Relaxed structures from a DFT study of these cases:
- the reaction O-H* + HfCl4 → O-HfCl3* + HCl at a full inhibitor layer of methanesulfonic acid (bound by MeSO3H + OH* → CH3SO3* + H2O; 3.4 per nm²), less one molecule per cell, on amorphous SiO2 with 4.1 OH per nm²
- HfCl4 adsorbed on a full inhibitor layer of methanesulfonic acid (bound by MeSO3H + OH* → CH3SO3* + H2O; 3.4 per nm²), less one molecule per cell, on amorphous SiO2 with 4.1 OH per nm²
- the reaction [CH3O3S]* + HfCl4 → Cl* + [CH3O3S]HfCl3 at a full inhibitor layer of methanesulfonic acid (bound by MeSO3H + OH* → CH3SO3* + H2O; 3.4 per nm²), less one molecule per cell, on amorphous SiO2 with 4.1 OH per nm²
- the reaction O-H* + HfCl4 → O-HfCl3* + HCl at a full inhibitor layer of methanesulfonic acid (bound by MeSO3H + OH* → CH3SO3* + H2O; 3.4 per nm²) on amorphous SiO2 with 4.1 OH per nm²
- HfCl4 adsorbed on a full inhibitor layer of methanesulfonic acid (bound by MeSO3H + OH* → CH3SO3* + H2O; 3.4 per nm²) on amorphous SiO2 with 4.1 OH per nm²
- the reaction [CH3O3S]* + HfCl4 → Cl* + [CH3O3S]HfCl3 at a full inhibitor layer of methanesulfonic acid (bound by MeSO3H + OH* → CH3SO3* + H2O; 3.4 per nm²) on amorphous SiO2 with 4.1 OH per nm²

They can include metastable forms and reference structures, such as a clean host or a free molecule. Learned potentials proposed many of the starting structures, and made any amorphous part.

A slab (C5Cl3H21HfO70S5Si29), relaxed in r2SCAN+rVV10 with the first 34 atoms held:
134
Lattice="12.0481 0 0 -0.1842 12.0409 0 0 0 27.5" pbc="T T F"
H 6.495 8.504 6
H 1.397 2.37 6.221
H 5.891 4.253 6.189
H 11.44 11.547 6.235
O 0.269 11.591 6.618
O 0.771 2.226 6.933
O 8.161 3.645 7.092
H 10.633 4.226 7.212
Si 6.606 3.958 7.436
Si 6.571 8.685 7.449
Si 0.771 0.764 7.654
O 7.192 10.182 7.743
H 2.94 4.14 7.884
Si 9.444 3.98 8.027
O 5.941 2.668 8.148
O 7.549 7.546 8.092
O 5.076 8.57 8.086
O 2.237 0.405 8.21
O 6.488 5.182 8.481
O 9.145 0.083 8.704
O 11.695 0.874 8.784
O 9.067 5.368 8.81
O 3.884 10.753 8.875
O 9.703 2.679 8.951
Si 7.654 6.183 8.968
Si 7.948 10.878 9
Si 3.326 0.06 9.347
Si 10.2 1.178 9.301
Si 4.285 9.267 9.312
O 8.806 9.659 9.647
O 2.968 8.441 9.835
O 6.863 11.426 10.101
O 5.329 9.28 10.562
O 2.308 11.819 10.685
Si 3.016 4.296 9.327
O 3.044 5.893 9.442
O 4.476 1.16 9.66
Si 5.355 2.514 9.652
O 4.383 3.744 9.995
O 1.81 3.599 10.15
O 7.323 6.412 10.532
Si 2.847 7.015 10.554
O 6.557 2.635 10.742
O 10.309 1.097 10.911
O 1.387 6.772 11.215
Si 9.201 9.47 11.224
O 11.74 3.273 11.522
O 10.664 10.025 11.55
O 4.119 7.029 11.58
Si 1.31 3.315 11.672
O 8.995 7.953 11.733
Si 7.099 11.462 11.709
O 9.042 3.166 11.795
Si 10.47 2.368 11.919
Si 4.957 8.403 11.914
Si 7.588 2.463 11.966
Si 7.662 7.055 11.968
Si 1.992 0.283 12.14
O 7.84 0.873 12.126
O 8.194 10.371 12.096
O 1.973 1.923 12.211
O 0.297 11.829 12.331
O 6.395 7.945 12.487
O 1.708 4.6 12.616
Si 1.155 6.138 12.696
O 5.873 11.143 12.722
O 3.981 9.225 12.895
Si 11.371 10.671 12.86
O 7.927 5.936 13.115
O 2.761 11.575 13.216
O 11.683 6.137 13.276
O 10.772 1.876 13.415
O 7.002 2.908 13.425
O 0.148 9.42 13.458
O 1.896 7.246 13.633
H 4.82 6.067 13.728
O 10.302 11.369 13.907
Si 3.323 10.253 13.971
Si 1.105 8.479 14.368
Si 5.899 11.241 14.35
Si 10.23 0.829 14.508
O 6.193 0.745 14.726
Si 7.248 1.944 14.711
H 5.603 4.749 14.665
C 4.953 5.621 14.713
Si 8.235 6.174 14.704
O 8.734 1.377 14.814
Si 11.217 6.518 14.803
O 9.669 6.897 14.767
O 2.257 9.466 14.903
O 7.137 10.372 14.97
O 4.509 10.736 14.952
H 3.974 5.394 15.141
O 6.996 7.266 15.12
O 1.104 0.026 15.253
O 0.76 3.199 15.34
O 0.071 7.739 15.386
O 8.074 4.997 15.741
O 11.419 5.17 15.731
H 4.073 1.65 15.796
S 5.664 6.827 15.772
O 4.803 7.956 15.845
O 11.013 0.984 15.947
O 1.823 5.331 15.935
O 6.681 2.814 15.996
S 0.723 4.411 16.094
H 3.863 3.392 16.22
O 8.806 9.154 16.204
H 11.077 10.246 16.343
S 0.312 0.295 16.421
S 7.935 10.27 16.364
C 4.13 2.402 16.582
O 8.505 11.55 16.652
O 5.998 6.193 17.052
C 11.6 10.822 17.105
S 5.771 2.421 17.217
H 6.045 9.136 17.214
H 3.484 2.108 17.41
O 0.857 1.1 17.467
C 6.679 9.951 17.547
H 0.437 10.292 17.455
O 6.101 1.145 17.745
H 6.109 10.869 17.684
C 0.43 4.119 17.795
Hf 7.771 5.022 17.815
H 11.581 3.51 17.889
H 10.931 11.053 17.931
Cl 9.507 6.611 18.007
O 5.925 3.601 18.054
Cl 9.023 3.072 18.243
H 1.292 3.581 18.181
H 0.305 5.084 18.281
H 7.205 9.689 18.465
Cl 6.96 5.689 19.94

A slab (C5Cl4H22HfO70S5Si29), relaxed in r2SCAN+rVV10 with the first 34 atoms held:
136
Lattice="12.0481 0 0 -0.1842 12.0409 0 0 0 27.5" pbc="T T F"
H 6.495 8.504 6
H 1.397 2.37 6.221
H 5.891 4.253 6.189
H 11.44 11.547 6.235
O 0.269 11.591 6.618
O 0.771 2.226 6.933
O 8.161 3.645 7.092
H 10.633 4.226 7.212
Si 6.606 3.958 7.436
Si 6.571 8.685 7.449
Si 0.771 0.764 7.654
O 7.192 10.182 7.743
H 2.94 4.14 7.884
Si 9.444 3.98 8.027
O 5.941 2.668 8.148
O 7.549 7.546 8.092
O 5.076 8.57 8.086
O 2.237 0.405 8.21
O 6.488 5.182 8.481
O 9.145 0.083 8.704
O 11.695 0.874 8.784
O 9.067 5.368 8.81
O 3.884 10.753 8.875
O 9.703 2.679 8.951
Si 7.654 6.183 8.968
Si 7.948 10.878 9
Si 3.326 0.06 9.347
Si 10.2 1.178 9.301
Si 4.285 9.267 9.312
O 8.806 9.659 9.647
O 2.968 8.441 9.835
O 6.863 11.426 10.101
O 5.329 9.28 10.562
O 2.308 11.819 10.685
Si 3.01 4.3 9.328
O 3.025 5.895 9.465
O 4.476 1.159 9.661
Si 5.358 2.516 9.661
O 4.374 3.741 9.989
O 1.792 3.603 10.142
O 7.293 6.47 10.506
Si 2.859 7.023 10.578
O 6.533 2.633 10.788
O 10.352 1.115 10.905
Si 9.195 9.474 11.217
O 1.418 6.765 11.292
O 10.667 10.025 11.502
O 11.745 3.303 11.586
O 4.133 7.047 11.59
Si 1.32 3.319 11.669
O 9.02 7.958 11.719
Si 7.117 11.485 11.712
O 9.043 3.175 11.774
Si 10.466 2.38 11.923
Si 7.682 7.066 11.945
Si 4.991 8.394 11.935
Si 7.603 2.45 11.986
Si 1.992 0.295 12.123
O 7.939 0.872 12.053
O 8.173 10.354 12.105
O 1.964 1.924 12.203
O 0.309 11.813 12.312
O 6.432 7.942 12.521
O 1.788 4.559 12.639
Si 1.254 6.096 12.767
Si 11.435 10.602 12.799
O 5.906 11.299 12.786
O 4.055 9.26 12.931
O 8.051 5.871 12.95
O 2.777 11.604 13.18
O 0.248 9.337 13.311
O 10.749 1.808 13.402
O 7.064 2.795 13.486
O 11.831 5.998 13.462
O 1.969 7.216 13.708
Si 3.334 10.303 13.948
O 10.409 11.239 13.916
Si 1.167 8.49 14.346
Si 10.266 0.699 14.448
Si 8.633 5.657 14.436
Si 5.844 11.359 14.411
O 9.3 4.184 14.519
O 8.727 1.012 14.798
Si 7.38 1.912 14.813
O 4.299 5.763 14.753
O 9.761 6.786 14.784
Si 11.328 6.532 14.918
O 2.255 9.538 14.876
O 6.222 0.8 14.963
O 4.446 10.849 14.97
O 6.967 10.303 15.053
O 1.175 0.292 15.175
H 9.566 3.928 15.427
O 0.104 7.846 15.395
H 1.961 4.493 15.832
Cl 7.199 5.941 15.789
O 10.989 0.94 15.916
O 7.291 2.869 16.142
O 11.686 5.356 16.053
S 3.823 5.906 16.086
S 0.427 0.622 16.354
H 3.444 3.645 16.353
O 3.082 7.191 16.369
S 6.968 9.551 16.436
C 2.822 4.529 16.495
O 5.74 8.74 16.494
O 8.211 8.878 16.538
H 11.562 10.465 16.72
O 10.05 3.904 17.103
O 0.863 1.708 17.175
O 4.858 5.955 17.183
C 0 11.223 17.332
S 10.863 5.064 17.385
H 2.529 4.621 17.536
H 5.898 11.374 17.472
H 7.69 11.494 17.486
C 6.835 10.835 17.611
H 0.985 10.883 17.649
S 7.065 2.405 17.664
O 5.745 1.859 17.767
O 10.223 6.267 17.813
O 8.188 1.599 18.041
Hf 4.329 7.878 18.043
H 0.549 3.697 18.14
H 6.291 4.558 18.16
Cl 3.445 10.058 18.202
H 11.431 11.489 18.188
H 8.077 4.427 18.284
C 7.126 3.947 18.491
C 0.061 4.594 18.514
H 6.855 10.356 18.59
H 0.74 5.432 18.665
H 11.579 4.372 19.44
H 7.03 3.701 19.548
Cl 6.209 7.777 19.456
Cl 2.829 6.876 19.571

A slab (C4ClH19O67S4Si29), relaxed in r2SCAN+rVV10 with the first 34 atoms held:
124
Lattice="12.0481 0 0 -0.1842 12.0409 0 0 0 27.5" pbc="T T F"
H 6.495 8.504 6
H 1.397 2.37 6.221
H 5.891 4.253 6.189
H 11.44 11.547 6.235
O 0.269 11.591 6.618
O 0.771 2.226 6.933
O 8.161 3.645 7.092
H 10.633 4.226 7.212
Si 6.606 3.958 7.436
Si 6.571 8.685 7.449
Si 0.771 0.764 7.654
O 7.192 10.182 7.743
H 2.94 4.14 7.884
Si 9.444 3.98 8.027
O 5.941 2.668 8.148
O 7.549 7.546 8.092
O 5.076 8.57 8.086
O 2.237 0.405 8.21
O 6.488 5.182 8.481
O 9.145 0.083 8.704
O 11.695 0.874 8.784
O 9.067 5.368 8.81
O 3.884 10.753 8.875
O 9.703 2.679 8.951
Si 7.654 6.183 8.968
Si 7.948 10.878 9
Si 3.326 0.06 9.347
Si 10.2 1.178 9.301
Si 4.285 9.267 9.312
O 8.806 9.659 9.647
O 2.968 8.441 9.835
O 6.863 11.426 10.101
O 5.329 9.28 10.562
O 2.308 11.819 10.685
Si 3.009 4.295 9.33
O 3.022 5.891 9.461
O 4.474 1.16 9.659
Si 5.357 2.515 9.658
O 4.375 3.741 9.991
O 1.796 3.598 10.154
O 7.305 6.462 10.511
Si 2.861 7.021 10.571
O 6.539 2.631 10.773
O 10.332 1.101 10.907
Si 9.185 9.48 11.222
O 1.414 6.784 11.271
O 10.661 10.026 11.502
O 11.736 3.264 11.574
O 4.137 7.034 11.583
Si 1.307 3.303 11.674
O 9.019 7.964 11.731
Si 7.1 11.494 11.71
O 9.039 3.175 11.786
Si 10.451 2.361 11.93
Si 4.993 8.388 11.927
Si 7.593 2.456 11.984
Si 7.689 7.061 11.951
Si 1.991 0.282 12.132
O 7.93 0.878 12.071
O 8.152 10.355 12.098
O 1.975 1.918 12.218
O 0.289 11.843 12.307
O 6.428 7.926 12.52
O 1.705 4.568 12.642
Si 1.177 6.108 12.727
O 5.855 11.335 12.742
Si 11.417 10.629 12.794
O 4.04 9.241 12.911
O 8.063 5.868 12.962
O 2.735 11.561 13.212
O 11.698 6.115 13.307
O 0.266 9.386 13.311
O 10.722 1.815 13.425
O 7.025 2.836 13.462
O 1.914 7.167 13.725
O 10.343 11.252 13.873
Si 3.345 10.264 13.964
Si 1.138 8.481 14.331
Si 10.198 0.697 14.448
Si 5.851 11.397 14.377
Si 8.51 5.646 14.495
O 9.123 4.156 14.659
O 8.676 1.077 14.809
Si 7.316 1.958 14.801
Si 11.272 6.526 14.829
O 6.14 0.862 14.909
O 9.687 6.697 14.913
O 2.294 9.443 14.892
O 7.124 10.509 14.921
O 4.489 10.8 14.955
O 0.028 7.844 15.341
O 0.838 11.922 15.28
H 9.502 3.983 15.544
Cl 6.901 6.021 15.65
O 11.796 5.257 15.776
O 10.926 0.845 15.93
O 7.192 2.899 16.142
O 8.619 9.102 16.167
S 7.316 9.677 16.275
H 10.914 10.13 16.336
S 0.21 0.147 16.433
O 6.164 8.858 16.474
C 11.463 10.678 17.1
H 0.846 3.205 17.235
O 10.211 4.077 17.185
S 11.345 4.967 17.267
H 8.145 11.638 17.28
H 0.283 10.109 17.432
O 0.726 0.96 17.486
C 7.339 10.941 17.492
H 6.379 11.457 17.508
S 7.105 2.471 17.681
C 0.695 4.09 17.847
H 1.551 4.761 17.822
O 5.849 1.825 17.903
H 10.818 10.917 17.943
O 8.317 1.791 18.023
O 11.188 6.202 17.97
H 6.217 4.604 18.097
H 8.015 4.577 18.161
C 7.097 4.06 18.429
H 7.508 10.442 18.446
H 0.466 3.789 18.869
H 7.056 3.87 19.5

A molecule (CCl3H3HfO3S), relaxed in r2SCAN+rVV10:
12
CCl3H3HfO3S
C -0.764 -1.637 -0.802
S 0.253 -0.225 -1.051
O -0.567 0.978 -0.651
O 1.281 -0.231 0.056
O 0.763 -0.221 -2.374
H -1.574 -1.585 -1.528
H -1.147 -1.627 0.216
H -0.149 -2.516 -0.983
Hf 0.462 1.411 1.206
Cl -0.865 0.339 2.76
Cl 2.566 1.708 2.137
Cl -0.26 3.607 1.013

A slab (C4Cl4H20HfO68S4Si29), relaxed in r2SCAN+rVV10 with the first 34 atoms held:
130
Lattice="12.0481 0 0 -0.1842 12.0409 0 0 0 27.5" pbc="T T F"
H 6.495 8.504 6
H 1.397 2.37 6.221
H 5.891 4.253 6.189
H 11.44 11.547 6.235
O 0.269 11.591 6.618
O 0.771 2.226 6.933
O 8.161 3.645 7.092
H 10.633 4.226 7.212
Si 6.606 3.958 7.436
Si 6.571 8.685 7.449
Si 0.771 0.764 7.654
O 7.192 10.182 7.743
H 2.94 4.14 7.884
Si 9.444 3.98 8.027
O 5.941 2.668 8.148
O 7.549 7.546 8.092
O 5.076 8.57 8.086
O 2.237 0.405 8.21
O 6.488 5.182 8.481
O 9.145 0.083 8.704
O 11.695 0.874 8.784
O 9.067 5.368 8.81
O 3.884 10.753 8.875
O 9.703 2.679 8.951
Si 7.654 6.183 8.968
Si 7.948 10.878 9
Si 3.326 0.06 9.347
Si 10.2 1.178 9.301
Si 4.285 9.267 9.312
O 8.806 9.659 9.647
O 2.968 8.441 9.835
O 6.863 11.426 10.101
O 5.329 9.28 10.562
O 2.308 11.819 10.685
Si 3.008 4.294 9.332
O 3.003 5.89 9.461
O 4.468 1.165 9.656
Si 5.354 2.515 9.653
O 4.38 3.748 9.989
O 1.804 3.588 10.159
O 7.325 6.448 10.527
Si 2.853 7.021 10.573
O 6.551 2.622 10.746
O 10.344 1.107 10.907
Si 9.19 9.485 11.221
O 1.413 6.793 11.287
O 10.67 10.025 11.507
O 11.738 3.282 11.568
O 4.142 7.024 11.573
Si 1.309 3.307 11.68
O 9.019 7.967 11.74
Si 7.089 11.492 11.71
O 9.039 3.18 11.77
Si 10.456 2.374 11.923
Si 4.986 8.387 11.911
Si 7.597 2.451 11.96
Si 7.689 7.073 11.965
Si 2.009 0.273 12.147
O 7.934 0.875 12.076
O 8.144 10.349 12.083
O 1.96 1.911 12.222
O 0.326 11.801 12.395
O 6.414 7.928 12.527
O 1.715 4.576 12.643
Si 1.183 6.118 12.748
O 5.821 11.342 12.703
Si 11.393 10.609 12.832
O 4.025 9.228 12.888
O 8.023 5.931 13.053
O 2.775 11.584 13.238
O 11.707 6.101 13.339
O 10.728 1.839 13.419
O 6.999 2.855 13.417
O 0.184 9.344 13.39
O 1.913 7.183 13.743
O 10.274 11.28 13.83
Si 3.38 10.264 13.96
Si 10.184 0.723 14.435
Si 1.123 8.486 14.395
Si 5.94 11.36 14.356
Si 8.544 5.645 14.544
Si 7.278 1.961 14.746
O 9.077 4.132 14.652
O 6.116 0.861 14.84
O 8.684 1.181 14.827
O 7.282 10.649 14.837
Si 11.324 6.459 14.887
H 5.028 7.326 14.874
O 2.312 9.457 14.868
O 4.585 10.699 14.943
O 9.733 6.655 14.998
H 7.281 9.742 15.193
O 0.081 7.761 15.422
H 9.495 3.921 15.517
O 7.273 5.839 15.598
O 11.82 5.127 15.747
O 11.021 0.842 15.851
O 7.503 8.246 15.863
C 5.097 7.203 15.953
O 0.14 10.844 16.001
O 7.12 2.911 16.1
Cl 3.008 1.107 16.224
H 4.618 6.282 16.279
S 6.791 7.116 16.403
H 9.429 10.459 16.356
H 4.687 8.07 16.474
H 0.707 2.765 16.723
S 11.378 11.712 16.802
O 5.047 3.949 16.892
O 10.198 3.878 17.067
S 11.429 4.63 17.206
C 9.895 10.872 17.25
S 6.08 3.04 17.255
C 0.7 3.521 17.505
H 1.631 4.083 17.526
O 5.69 1.693 17.646
O 6.917 6.824 17.792
H 9.228 11.567 17.755
Hf 4.228 0.005 17.916
O 0.063 0.335 17.937
H 10.19 10.066 17.921
Cl 6.083 10.835 17.93
O 11.443 5.735 18.106
Cl 2.725 10.132 18.085
H 7.436 4.66 18.239
H 0.504 3.047 18.465
C 7.09 3.671 18.532
H 7.916 2.982 18.69
H 6.453 3.735 19.414
Cl 3.733 0.969 19.969

A slab (C4Cl4H20HfO68S4Si29), relaxed in r2SCAN+rVV10 with the first 34 atoms held:
130
Lattice="12.0481 0 0 -0.1842 12.0409 0 0 0 27.5" pbc="T T F"
H 6.495 8.504 6
H 1.397 2.37 6.221
H 5.891 4.253 6.189
H 11.44 11.547 6.235
O 0.269 11.591 6.618
O 0.771 2.226 6.933
O 8.161 3.645 7.092
H 10.633 4.226 7.212
Si 6.606 3.958 7.436
Si 6.571 8.685 7.449
Si 0.771 0.764 7.654
O 7.192 10.182 7.743
H 2.94 4.14 7.884
Si 9.444 3.98 8.027
O 5.941 2.668 8.148
O 7.549 7.546 8.092
O 5.076 8.57 8.086
O 2.237 0.405 8.21
O 6.488 5.182 8.481
O 9.145 0.083 8.704
O 11.695 0.874 8.784
O 9.067 5.368 8.81
O 3.884 10.753 8.875
O 9.703 2.679 8.951
Si 7.654 6.183 8.968
Si 7.948 10.878 9
Si 3.326 0.06 9.347
Si 10.2 1.178 9.301
Si 4.285 9.267 9.312
O 8.806 9.659 9.647
O 2.968 8.441 9.835
O 6.863 11.426 10.101
O 5.329 9.28 10.562
O 2.308 11.819 10.685
Si 3.007 4.294 9.332
O 3.003 5.89 9.462
O 4.468 1.165 9.656
Si 5.354 2.515 9.654
O 4.38 3.748 9.988
O 1.804 3.588 10.159
O 7.323 6.449 10.526
Si 2.853 7.021 10.573
O 6.55 2.621 10.748
O 10.344 1.107 10.907
Si 9.192 9.485 11.221
O 1.413 6.795 11.289
O 10.672 10.025 11.505
O 11.737 3.282 11.567
O 4.142 7.025 11.572
Si 1.308 3.307 11.68
O 9.02 7.967 11.739
Si 7.091 11.49 11.711
O 9.037 3.18 11.772
Si 10.454 2.374 11.923
Si 4.987 8.387 11.911
Si 7.596 2.449 11.962
Si 7.689 7.073 11.964
Si 2.01 0.274 12.147
O 7.935 0.873 12.076
O 8.147 10.35 12.083
O 1.96 1.911 12.222
O 0.327 11.802 12.394
O 6.415 7.929 12.528
O 1.713 4.576 12.643
Si 1.182 6.118 12.748
O 5.826 11.338 12.707
Si 11.395 10.609 12.83
O 4.026 9.228 12.889
O 8.023 5.929 13.049
O 2.776 11.584 13.236
O 11.704 6.104 13.337
O 10.728 1.84 13.419
O 6.998 2.848 13.422
O 0.186 9.343 13.386
O 1.912 7.182 13.745
O 10.277 11.279 13.829
Si 3.379 10.264 13.96
Si 10.188 0.722 14.434
Si 1.123 8.486 14.394
Si 5.943 11.348 14.36
Si 8.538 5.652 14.544
Si 7.279 1.953 14.75
O 9.07 4.14 14.661
O 6.123 0.849 14.847
O 8.687 1.173 14.828
O 7.277 10.619 14.833
Si 11.319 6.464 14.884
H 5.043 7.406 14.914
O 2.311 9.457 14.867
O 4.582 10.697 14.946
O 9.729 6.666 14.992
H 7.27 9.731 15.238
O 0.078 7.763 15.421
H 9.485 3.932 15.528
O 7.264 5.862 15.589
O 11.811 5.131 15.745
O 11.024 0.843 15.851
C 5.102 7.232 15.987
O 7.518 8.257 15.961
O 0.147 10.848 15.995
O 7.122 2.904 16.104
Cl 2.997 1.108 16.212
H 4.613 6.301 16.266
S 6.793 7.11 16.444
H 9.437 10.456 16.356
H 4.695 8.078 16.543
H 0.705 2.776 16.732
S 11.385 11.713 16.799
O 5.063 3.959 16.903
O 10.194 3.888 17.076
S 11.425 4.642 17.208
C 9.906 10.868 17.249
S 6.084 3.034 17.259
C 0.698 3.535 17.51
H 1.628 4.1 17.528
O 5.676 1.688 17.636
O 6.907 6.758 17.82
H 9.239 11.559 17.759
Hf 4.214 0.005 17.905
O 0.07 0.336 17.934
H 10.207 10.061 17.917
Cl 6.071 10.834 17.933
O 11.44 5.751 18.101
Cl 2.712 10.132 18.078
H 7.472 4.618 18.26
H 0.504 3.066 18.474
C 7.1 3.636 18.545
H 7.908 2.925 18.704
H 6.459 3.709 19.423
Cl 3.715 0.97 19.956

A slab (C4H20O68S4Si29), relaxed in r2SCAN+rVV10 with the first 34 atoms held:
125
Lattice="12.0481 0 0 -0.1842 12.0409 0 0 0 27.5" pbc="T T F"
H 6.495 8.504 6
H 1.397 2.37 6.221
H 5.891 4.253 6.189
H 11.44 11.547 6.235
O 0.269 11.591 6.618
O 0.771 2.226 6.933
O 8.161 3.645 7.092
H 10.633 4.226 7.212
Si 6.606 3.958 7.436
Si 6.571 8.685 7.449
Si 0.771 0.764 7.654
O 7.192 10.182 7.743
H 2.94 4.14 7.884
Si 9.444 3.98 8.027
O 5.941 2.668 8.148
O 7.549 7.546 8.092
O 5.076 8.57 8.086
O 2.237 0.405 8.21
O 6.488 5.182 8.481
O 9.145 0.083 8.704
O 11.695 0.874 8.784
O 9.067 5.368 8.81
O 3.884 10.753 8.875
O 9.703 2.679 8.951
Si 7.654 6.183 8.968
Si 7.948 10.878 9
Si 3.326 0.06 9.347
Si 10.2 1.178 9.301
Si 4.285 9.267 9.312
O 8.806 9.659 9.647
O 2.968 8.441 9.835
O 6.863 11.426 10.101
O 5.329 9.28 10.562
O 2.308 11.819 10.685
Si 3.005 4.294 9.331
O 3.006 5.891 9.462
O 4.47 1.164 9.657
Si 5.356 2.517 9.656
O 4.373 3.745 9.989
O 1.795 3.6 10.16
O 7.336 6.434 10.531
Si 2.854 7.022 10.571
O 6.546 2.644 10.754
O 10.335 1.095 10.905
Si 9.191 9.484 11.221
O 1.409 6.799 11.281
O 10.674 10.015 11.499
O 11.735 3.265 11.575
O 4.135 7.027 11.58
Si 1.304 3.303 11.679
O 9.018 7.966 11.746
Si 7.086 11.487 11.717
O 9.046 3.173 11.772
Si 10.454 2.355 11.929
Si 4.976 8.398 11.916
Si 7.596 2.459 11.968
Si 7.684 7.074 11.966
Si 2.006 0.283 12.14
O 7.911 0.88 12.063
O 8.165 10.364 12.092
O 1.979 1.922 12.222
O 0.306 11.836 12.316
O 6.411 7.937 12.494
O 1.693 4.578 12.648
Si 1.167 6.119 12.733
O 5.847 11.299 12.737
Si 11.422 10.629 12.793
O 4 9.226 12.89
O 7.985 5.938 13.076
O 2.756 11.577 13.227
O 11.688 6.152 13.315
O 0.266 9.383 13.321
O 10.735 1.799 13.415
O 7.03 2.876 13.432
O 1.916 7.165 13.742
O 10.341 11.245 13.867
H 5.168 5.954 14.032
Si 3.375 10.275 13.967
Si 1.152 8.497 14.34
Si 10.173 0.691 14.434
Si 5.923 11.365 14.401
Si 8.574 5.64 14.54
O 9.229 4.173 14.607
O 6.098 0.88 14.817
O 8.664 1.117 14.763
Si 7.282 1.954 14.758
Si 11.296 6.542 14.852
O 2.314 9.452 14.894
O 9.706 6.738 14.962
O 7.221 10.63 14.986
O 4.551 10.728 14.952
C 4.888 6.059 15.079
H 4.048 6.746 15.176
H 7.132 9.682 15.176
O 6.629 7.998 15.341
O 0.822 11.937 15.31
O 0.051 7.859 15.367
H 9.605 3.918 15.474
H 4.668 5.095 15.536
O 7.375 5.706 15.678
O 11.837 5.254 15.751
O 10.889 0.845 15.922
S 6.235 6.763 15.963
O 7.207 2.908 16.088
S 0.183 0.196 16.447
H 10.975 10.143 16.391
O 5.041 3.357 17.131
O 10.401 3.837 17.094
H 1.136 3.33 17.175
S 11.408 4.862 17.23
C 11.457 10.74 17.163
S 6.309 2.749 17.407
O 5.977 6.73 17.363
O 0.679 1.054 17.473
H 0.276 10.218 17.563
O 6.374 1.392 17.847
C 0.856 4.164 17.813
H 1.611 4.947 17.828
O 11.079 6.052 17.95
H 10.756 10.992 17.956
H 7.21 4.795 18.13
H 8.258 3.388 18.533
C 7.242 3.771 18.491
H 0.654 3.8 18.819
H 6.754 3.695 19.462

A slab (C4H20O68S4Si29), relaxed in r2SCAN+rVV10 with the first 34 atoms held:
125
Lattice="12.0481 0 0 -0.1842 12.0409 0 0 0 27.5" pbc="T T F"
H 6.495 8.504 6
H 1.397 2.37 6.221
H 5.891 4.253 6.189
H 11.44 11.547 6.235
O 0.269 11.591 6.618
O 0.771 2.226 6.933
O 8.161 3.645 7.092
H 10.633 4.226 7.212
Si 6.606 3.958 7.436
Si 6.571 8.685 7.449
Si 0.771 0.764 7.654
O 7.192 10.182 7.743
H 2.94 4.14 7.884
Si 9.444 3.98 8.027
O 5.941 2.668 8.148
O 7.549 7.546 8.092
O 5.076 8.57 8.086
O 2.237 0.405 8.21
O 6.488 5.182 8.481
O 9.145 0.083 8.704
O 11.695 0.874 8.784
O 9.067 5.368 8.81
O 3.884 10.753 8.875
O 9.703 2.679 8.951
Si 7.654 6.183 8.968
Si 7.948 10.878 9
Si 3.326 0.06 9.347
Si 10.2 1.178 9.301
Si 4.285 9.267 9.312
O 8.806 9.659 9.647
O 2.968 8.441 9.835
O 6.863 11.426 10.101
O 5.329 9.28 10.562
O 2.308 11.819 10.685
Si 3.009 4.296 9.33
O 3.007 5.892 9.462
O 4.467 1.166 9.658
Si 5.355 2.516 9.655
O 4.378 3.748 9.988
O 1.802 3.595 10.156
O 7.332 6.44 10.529
Si 2.852 7.023 10.572
O 6.543 2.631 10.756
O 10.342 1.102 10.905
Si 9.19 9.482 11.22
O 1.407 6.8 11.279
O 10.676 10.011 11.494
O 11.731 3.286 11.552
O 4.132 7.027 11.582
Si 1.299 3.312 11.673
O 9.017 7.966 11.745
Si 7.091 11.49 11.716
O 9.038 3.181 11.753
Si 10.451 2.376 11.912
Si 4.978 8.394 11.912
Si 7.596 2.456 11.966
Si 7.686 7.071 11.967
Si 2.001 0.28 12.14
O 7.927 0.879 12.064
O 8.159 10.356 12.09
O 1.955 1.919 12.22
O 0.313 11.815 12.364
O 6.407 7.928 12.504
O 1.692 4.582 12.644
Si 1.164 6.127 12.736
O 5.846 11.316 12.732
Si 11.403 10.609 12.808
O 4.003 9.24 12.874
O 8.011 5.931 13.062
O 11.681 6.141 13.308
O 2.742 11.594 13.257
O 10.74 1.832 13.401
O 7.032 2.868 13.431
O 0.221 9.361 13.36
O 1.903 7.174 13.745
O 10.296 11.262 13.826
Si 3.375 10.27 13.962
H 4.993 6.358 14.305
Si 10.192 0.712 14.409
Si 1.127 8.492 14.382
Si 5.926 11.38 14.394
Si 8.577 5.6 14.528
O 9.201 4.121 14.577
O 6.108 0.89 14.825
O 8.688 1.132 14.787
Si 7.298 1.962 14.765
Si 11.314 6.484 14.864
O 2.317 9.448 14.88
O 4.561 10.722 14.94
O 9.723 6.657 15.008
O 7.233 10.663 14.98
H 7.186 9.7 15.122
O 7.005 8.039 15.345
H 9.603 3.883 15.442
C 4.897 6.478 15.383
O 0.058 7.794 15.4
O 7.338 5.663 15.631
H 4.22 7.298 15.621
O 11.879 5.162 15.693
O 11.051 0.862 15.815
H 4.583 5.55 15.86
O 7.227 2.9 16.106
S 6.463 6.906 16.053
O 0.175 10.879 16.053
H 9.447 10.515 16.377
H 0.888 2.807 16.471
S 11.394 11.773 16.805
O 5.065 3.555 17.043
O 10.343 3.801 16.997
S 11.558 4.575 17.132
C 0.875 3.492 17.315
C 9.904 10.952 17.264
S 6.263 2.841 17.379
H 1.785 4.084 17.371
O 6.397 6.933 17.475
H 9.235 11.672 17.732
O 6.181 1.49 17.835
O 0.071 0.428 17.926
H 10.185 10.171 17.968
H 7.327 4.803 18.117
O 11.588 5.624 18.096
H 0.71 2.932 18.233
C 7.233 3.789 18.495
H 8.202 3.311 18.603
H 6.689 3.786 19.438
